Relaxed point defects in CdGeTeO6 (P312)

Each is one defect in a periodic cell, named by the atoms that it adds and removes. Nearby atoms may have rearranged, and its site needn't be the most stable one. Unless it was free, the lattice is the bulk crystal's, which may come from another functional.

One O vacancy (Cd8Ge8O47Te8), relaxed in r2SCAN:
71
Lattice="-10.0996 0 0 5.0498 -8.7465 0 -7.5747 13.1197 9.7537" pbc="T T T"
Cd -2.477 -4.38 0
Cd -10.089 0.014 0.015
O -3.325 -2.723 1.248
O -6.02 -1.485 1.335
O -3.122 0.028 1.335
O 1.634 -5.928 1.41
O -0.604 -4.377 1.374
O -8.467 -2.734 1.363
O -0.898 -1.569 1.379
O -8.229 0.013 1.421
O -5.939 1.682 1.37
O -3.494 -5.984 1.505
O -10.949 1.741 1.467
Te -5.087 -3.032 2.188
Te 0.027 -2.887 2.431
Ge -2.54 -1.483 2.372
Ge -7.521 -1.449 2.435
Te -2.508 1.465 2.447
Te -7.501 1.449 2.461
Ge -5.018 2.95 2.454
Ge -10.001 2.758 2.748
O -4.129 -1.731 3.335
O -6.643 -2.726 3.443
O -1.587 -2.732 3.465
O -9.113 -1.605 3.49
O -6.857 -0.015 3.504
O -1.888 -0.036 3.481
O -4.121 1.628 3.476
O -6.582 2.775 3.511
O -9.46 4.28 3.538
O -4.378 4.381 3.501
O -9.074 1.512 3.64
O -11.669 2.755 3.571
Cd -5.01 -0.127 4.81
Cd -0.024 -0.097 4.907
Cd -7.592 4.404 4.856
Cd -12.607 4.485 4.858
O -3.2 -0.023 6.222
O -3.494 2.79 6.224
O -8.251 -0.029 6.292
O -11.023 1.614 6.251
O -5.983 1.604 6.256
O -8.545 2.767 6.278
O -10.784 4.35 6.271
O -5.731 4.363 6.264
O -13.576 6.028 6.295
O -8.535 6.012 6.255
O -11.089 7.131 6.285
O -6.035 7.117 6.272
Te -7.583 1.458 7.318
Te -2.554 1.476 7.263
Ge -10.115 2.908 7.321
Ge -5.071 2.911 7.289
Te -10.135 5.823 7.324
Te -5.079 5.824 7.342
Ge -7.617 7.288 7.3
Ge -12.654 7.299 7.358
O -6.988 8.733 8.337
O -9.191 10.383 8.332
O -1.592 2.747 8.356
O -6.635 2.77 8.357
O -4.411 4.348 8.372
O -9.477 4.356 8.377
O -11.731 6.009 8.401
O -6.691 6.018 8.382
O -9.177 7.135 8.369
O -4.14 7.141 8.413
O -12.012 8.732 8.423
O -14.247 10.368 8.384
Cd -7.574 4.385 9.749
Cd -5.199 8.776 9.674
